Relaxed structures: Si0.28125Ge0.71875/Si0.875Sn0.125 on Ge(001)

Each layer is strained to the substrate's lattice, and an alloy is one quasirandom cell.

A superlattice of the two layers (Ge33Si58Sn5), relaxed in r2SCAN:
96
Lattice="7.9903 0 0 0 7.9903 0 0 0 33.097" pbc="T T T"
Ge 7.981 3.988 0.595
Si 7.98 0.01 0.652
Si 3.998 4.125 0.7
Ge 4 7.871 0.754
Si 1.948 0.009 2.042
Ge 1.996 3.996 2.037
Ge 5.99 4.03 2.043
Si 6.038 7.968 2.042
Si 1.998 1.975 3.385
Ge 5.987 1.97 3.401
Ge 1.934 6.025 3.441
Ge 6.053 6.032 3.468
Ge 0.032 1.99 4.795
Ge 3.959 1.982 4.799
Ge 3.985 6.012 4.808
Si 0.008 6.004 4.868
Ge 0.007 4.015 6.206
Ge 3.988 4.001 6.212
Ge 0.033 7.974 6.245
Ge 3.96 7.988 6.249
Ge 1.992 4.008 7.639
Ge 5.998 4.004 7.631
Si 2 7.982 7.641
Ge 5.988 7.985 7.634
Ge 1.997 1.968 9.007
Ge 5.994 1.995 9.034
Ge 1.998 6.027 9.06
Ge 5.993 5.998 9.086
Ge 0.008 1.96 10.44
Ge 3.988 2.014 10.438
Si 0.011 6.03 10.448
Si 3.984 5.98 10.447
Ge 0.015 4.019 11.786
Si 3.983 4.02 11.785
Si 0.008 7.967 11.834
Ge 3.989 7.966 11.836
Si 1.973 0.012 13.197
Ge 2.028 3.975 13.2
Ge 5.966 4.003 13.156
Si 6.019 7.98 13.16
Ge 5.995 1.964 14.538
Si 1.999 1.965 14.557
Ge 1.984 6.02 14.584
Ge 6.01 6.023 14.558
Si 7.98 5.994 15.933
Ge 0.022 1.985 15.956
Ge 3.977 1.972 15.957
Ge 4.01 6.007 15.993
Si 4.01 3.983 17.321
Si 7.98 4.042 17.27
Si 7.989 7.929 17.298
Si 4.002 0.001 17.371
Si 1.979 4.02 18.576
Si 6.018 4.002 18.647
Si 1.976 7.952 18.641
Si 6.022 7.969 18.666
Si 1.874 2.021 19.837
Si 6.122 1.993 19.946
Si 2.007 5.95 19.985
Si 5.989 5.982 20.029
Si 0.06 2.014 21.322
Sn 3.944 2.01 21.317
Si 0.028 5.963 21.315
Si 3.972 5.955 21.378
Si 0.141 7.97 22.59
Si 0.033 4.005 22.695
Si 3.845 7.879 22.732
Si 3.978 4.076 22.835
Sn 6.029 0.068 24.032
Si 6.04 3.939 24.037
Si 1.963 4.027 24.138
Si 1.948 7.946 24.129
Si 1.884 1.997 25.407
Si 6.122 2.127 25.503
Si 1.969 5.985 25.549
Sn 5.998 5.886 25.662
Si 0.035 2.029 26.903
Sn 3.976 2.026 26.908
Si 0.14 5.982 27.02
Si 3.841 5.972 27.036
Si 0.027 0.005 28.264
Si 0.057 4.005 28.307
Si 3.942 4.089 28.446
Si 3.968 7.903 28.382
Si 6.037 4.037 29.64
Si 6.025 7.952 29.618
Si 1.952 4.003 29.74
Si 1.963 7.987 29.674
Si 6.103 1.989 30.886
Si 1.885 1.981 30.975
Si 6.024 6.004 31.031
Si 1.965 6.012 31.052
Si 7.967 1.959 32.344
Sn 4.017 2.01 32.374
Si 3.995 5.989 32.358
Si 7.987 6.035 32.393
